Trigonal TiGaCl6 from first principles

TiGaCl6 was derived from TiGaF6 (R-3; itself a constructed crystal) by replacing F by Cl.

Our DFT code relaxed the cell in PBEsol, with our DFT code's soft PAW datasets, plane waves to 420 eV, Gaussian smearing of 0.1 eV. A copy was also relaxed with the hybrid HSE06 (our DFT code) and the machine-learned potential SevenNet-0.

Computing times, on virtual CPUs of a shared AMD EPYC server
Method | k-points | One run
PBEsol (our DFT code) | 7×7×7 | 42 s on 1 CPU
r2SCAN (our DFT code) | 7×7×7 | 31 s on 1 CPU
HSE06 (our DFT code) | 6×6×6 | 39 s on 4 CPUs
SevenNet-0 | n/a | under 1 s on 1 CPU
PBEsol+DMFT (w2dynamics) | 6×6×6 | not given
One run is the wall time to compute the 8-atom cell from scratch, at fixed geometry with those k-points, plus any analysis of its bands, orbitals and charges, which differs between methods. DMFT's k-points and times are for primitive cells, which can have fewer atoms, and one run covers its bands and all the iterations of its loop.

A machine-learned potential finds that this structure, once disturbed, distorts and gains at least 33 meV per atom. HSE06 tends to make a metal's bands too wide and its moments too large, so a GGA is often nearer to measurement. The density of states is a broadened average over interpolated bands, and can be 20% or more from the value at the Fermi level itself.

Formation energy (eV/atom): PBEsol gives −1.330, HSE06 gives −1.318, SevenNet-0 gives −1.331
Volume per atom (Å³): PBEsol gives 21.52, HSE06 gives 22.60, SevenNet-0 gives 23.82
Bulk modulus (GPa): PBEsol gives 30, HSE06 gives 26, SevenNet-0 gives 19
Density of states at E_F (states/eV per atom): PBEsol gives 0.32, HSE06 gives 0.22
Shear modulus (GPa): PBEsol gives 25, HSE06 gives 24, SevenNet-0 gives 18
Debye temperature from elasticity (K): PBEsol gives 331, HSE06 gives 324, SevenNet-0 gives 280

It has no band gap in PBEsol, and the states at the Fermi level are mainly Ti d. It has none in HSE06 either. The hybrid HSE06 in the program VASP has no result, as it failed a test of convergence. Dynamical mean-field theory (PBEsol+DMFT in w2dynamics; U = 4.6 eV and J = 0.57 eV on Ti d; a static U of 4 eV on Cl p) describes the paramagnet at 600 K. Such results depend on U and J, and some true Mott insulators stay metals. The paramagnet is a bad metal, in which d electrons of Ti scatter too strongly to form quasiparticles, so it has no mass enhancement. It has unscreened d moments of up to 0.8 μB.

At 0 K, PBEsol finds no imaginary vibration at the zone centre.

{"space_group": "R-3 (No. 148, hexagonal axes)", "abc_angstrom": [6.044, 6.044, 16.326], "angles": [90, 90, 120], "sites": [["Cl", "18f", 0.0166, 0.3425, 0.0838], ["Ti", "3b", 0, 0, 0.5], ["Ga", "3a", 0, 0, 0]]}